Relaxed point defects in Mg5Te4S (I-4)

Each is one defect in a periodic cell, named by the atoms that it adds and removes. Nearby atoms may have rearranged, and its site needn't be the most stable one. Unless it was free, the lattice is the bulk crystal's, which may come from another functional.

One Mg vacancy (Mg29S6Te24, net moment 2 μB), relaxed in r2SCAN+rVV10:
59
Lattice="0 -9.9198 -6.2702 -9.9198 -9.9198 -12.5403 9.9198 -9.9198 -18.8105" pbc="T T T"
Te -0.896 -26.62 -34.502
Te -1.767 -23.898 -31.351
Mg -0.849 -21.697 -29.907
Mg 3.118 -23.908 -29.583
Te -2.848 -20.766 -28.187
Te 2.892 -18.805 -28.187
Te 1.046 -22.739 -28.132
Mg -4.039 -22.943 -26.823
Mg 3.889 -16.602 -26.795
Mg -1.706 -18.785 -26.504
Mg 1.919 -20.738 -26.421
S 0.046 -19.808 -25.073
S 9.878 -19.845 -25.082
Te -3.903 -17.777 -25.09
Te 5.883 -17.72 -25.104
Te 1.81 -15.752 -25.074
Mg 0.871 -17.955 -23.652
Mg -4.967 -19.838 -23.549
Mg 5.002 -19.815 -23.508
Mg 6.826 -15.734 -23.375
Mg -3.065 -15.754 -23.349
Te 2.929 -18.804 -21.964
Te -1.015 -16.937 -21.879
S -4.926 -14.89 -21.945
S 4.994 -14.878 -21.939
Mg -5.861 -16.77 -20.594
Mg 4.091 -16.705 -20.534
Mg 6.055 -13.139 -20.52
Mg 0.014 -14.886 -20.326
Mg -1.855 -18.967 -20.184
Te -7.878 -15.916 -18.889
Te -3.985 -17.82 -18.81
Te 2.075 -15.915 -18.773
Te -2.062 -13.868 -18.789
Te 4.106 -12.004 -18.811
Mg -9.035 -17.996 -17.428
Mg -0.915 -11.72 -17.429
Mg -3.179 -15.789 -17.081
Mg -6.854 -14.011 -17.13
Mg 3.171 -13.979 -17.083
S -5.019 -14.863 -15.696
Te -9.028 -13.077 -15.66
Te 1.02 -12.819 -15.735
Te -2.931 -10.917 -15.686
Mg -4.112 -13.026 -14.301
Mg -0.013 -14.866 -14.16
Mg -8.203 -10.972 -13.952
Mg 1.817 -10.809 -13.982
Te -2.068 -13.841 -12.604
Te 3.926 -11.968 -12.573
Te -6.015 -11.977 -12.539
S -0.001 -9.945 -12.54
Mg -0.882 -11.792 -11.134
Mg 0.89 -8.116 -11.127
Mg -4.989 -9.938 -10.946
Te -2.902 -10.943 -9.399
Te 2.868 -9.031 -9.396
Te -1.04 -7.011 -9.431
Mg -1.884 -8.998 -7.667
